Relaxed point defects in CdZnGe2P4 (I-4)

Each is one defect in a periodic cell, named by the atoms that it adds and removes. Nearby atoms may have rearranged, and its site needn't be the most stable one. Unless it was free, the lattice is the bulk crystal's, which may come from another functional.

One interstitial Br atom (BrCd6Ge12P24Zn6, charge -1), loosely relaxed in r2SCAN:
49
Lattice="2.7972 -8.3916 -5.4084 2.7972 8.3916 -5.4084 8.3916 -2.7972 5.4084" pbc="T T T"
Zn 5.571 2.738 -8.167
Zn 5.013 -2.365 -7.81
P 6.903 -1.325 -6.875
P 4.203 -4.333 -6.827
P 4.215 1.31 -6.816
Ge 5.644 -5.598 -5.479
Cd 8.389 -2.834 -5.498
Ge 5.629 -0.01 -5.481
Ge 11.15 -0.08 -5.406
Cd 2.913 2.802 -5.254
Br 2.993 5.897 -4.73
P 4.337 -6.942 -4.071
P 6.935 -4.286 -4.051
P 4.347 -1.362 -4.104
P 9.697 -1.24 -4.013
P 7.011 1.176 -4.046
P 12.133 -3.841 -3.854
P 4.624 4.07 -3.85
Zn 2.885 0.033 -2.875
Ge 5.59 -8.476 -2.805
Ge 5.622 -2.833 -2.774
Zn 8.365 -5.618 -2.693
Ge 5.81 2.577 -2.709
Ge 11.186 2.738 -2.689
Zn 8.324 5.508 -2.667
Ge 10.838 -2.611 -2.552
Zn 8.37 0.016 -2.596
P 1.726 -1.608 -1.679
P 7.066 -7.2 -1.475
P 4.228 -4.201 -1.506
P 4.154 1.448 -1.458
P 9.679 -9.759 -1.423
P 7.02 -1.537 -1.398
P 7.074 3.989 -1.37
P 9.576 -4.088 -1.298
P 9.704 1.467 -1.328
Cd 0.239 0.048 -0.282
Ge 2.916 -2.963 -0.065
Cd 5.649 -5.685 -0.042
Cd 11.124 -5.618 0.013
Cd 5.578 -0.01 0.02
Ge 8.262 -2.828 0.087
Ge 8.412 2.874 0.119
P 9.638 -7.118 1.387
P 4.128 -1.55 1.369
P 9.619 -1.465 1.404
P 7.077 1.471 1.426
P 7.024 -4.199 1.47
Ge 8.322 -0.023 2.701

One interstitial Br atom (BrCd6Ge12P24Zn6, charge +1), relaxed in r2SCAN:
49
Lattice="2.7972 -8.3916 -5.4084 2.7972 8.3916 -5.4084 8.3916 -2.7972 5.4084" pbc="T T T"
Zn 6.009 -2.07 -8.672
Zn 5.591 2.785 -8.105
P 7.04 -1.249 -6.794
P 4.251 1.296 -6.841
P 3.684 -4.805 -6.341
Ge 5.603 0.021 -5.46
Cd 8.407 -2.871 -5.428
Ge 11.155 -0.03 -5.401
Ge 5.555 -5.797 -5.261
P 4.439 4.352 -4.225
P 6.869 -4.303 -4.053
P 12.386 -4.108 -4.135
P 4.329 -1.316 -4.055
P 9.807 -1.306 -4.009
P 6.858 1.359 -4.03
P 4.296 -7.071 -3.866
Ge 5.627 -2.799 -2.784
Zn 2.774 0.015 -2.799
Ge 5.548 2.82 -2.763
Zn 8.285 5.454 -2.79
Ge 5.725 -8.415 -2.652
Zn 8.39 -5.573 -2.731
Ge 11.152 -2.732 -2.745
Zn 8.333 0.031 -2.733
Ge 11.163 2.784 -2.726
Br 2.365 4.191 -2.467
P 4.192 -4.088 -1.507
P 9.703 -4.058 -1.468
P 1.486 -1.492 -1.5
P 7.04 -1.497 -1.454
P 4.07 1.501 -1.462
P 9.508 -9.867 -1.421
P 7.13 -7.066 -1.404
P 9.691 1.503 -1.442
P 7.022 4.023 -1.439
Ge 2.935 -2.716 -0.167
Ge 8.361 -2.793 -0.051
Cd 11.177 0.024 -0.061
Cd 5.611 0.057 -0.066
Cd 5.59 -5.602 -0.032
Ge 8.385 2.769 -0.019
Cd 11.072 -5.464 0.069
P 9.665 -7.092 1.427
P 7.1 -4.147 1.369
P 4.166 -1.45 1.354
P 9.638 -1.455 1.357
P 7.086 1.473 1.429
Ge 8.116 -0.23 2.675
Cd 8.438 -2.748 5.299

One interstitial Br atom (BrCd6Ge12P24Zn6, atomic moments summing to 0.5 μB), loosely relaxed in r2SCAN:
49
Lattice="2.7972 -8.3916 -5.4084 2.7972 8.3916 -5.4084 8.3916 -2.7972 5.4084" pbc="T T T"
Ge 8.332 -0.017 -8.162
Zn 4.991 -2.437 -7.583
P 4.253 1.329 -6.899
P 6.856 -1.254 -6.798
P 4.027 -4.315 -6.599
Cd 8.404 -2.773 -5.515
Ge 5.585 -5.553 -5.417
Ge 5.595 0.09 -5.413
Cd 2.792 8.351 -5.399
P 5.369 3.451 -4.814
P 6.966 -4.239 -4.084
P 4.291 -6.916 -4.037
P 12.333 -4.145 -3.956
P 4.317 -1.256 -4.032
P 9.818 -1.283 -4.048
P 7.021 1.199 -3.96
Br 3.24 4.746 -3.957
Ge 5.707 -2.722 -2.858
Zn 2.819 -5.543 -2.76
Zn 8.364 -5.58 -2.707
Ge 11.07 -2.711 -2.743
Zn 8.425 -0.073 -2.653
Zn 2.78 0.012 -2.708
Ge 5.751 2.681 -2.687
Ge 11.125 2.801 -2.693
Zn 8.373 5.596 -2.717
P 4.292 -4.021 -1.632
P 7.014 -7.108 -1.46
P 9.68 -9.712 -1.389
P 9.648 -4.032 -1.411
P 1.463 -1.512 -1.441
P 7.03 -1.462 -1.39
P 9.634 1.535 -1.433
P 4.087 1.557 -1.447
P 7.088 4.084 -1.417
Ge 2.964 -2.795 -0.191
Cd 10.977 -0.172 -0.188
Ge 8.349 -8.366 -0.03
Cd 5.549 -5.585 -0.041
Ge 8.313 -2.786 0.02
Cd 5.517 0.038 0.001
Ge 8.349 2.801 0.038
Cd 11.025 -5.458 0.14
P 9.605 -7.048 1.438
P 7.039 -4.139 1.404
P 4.062 -1.49 1.406
P 9.624 -1.477 1.447
P 7.056 1.463 1.428
Ge 8.33 0.001 2.738
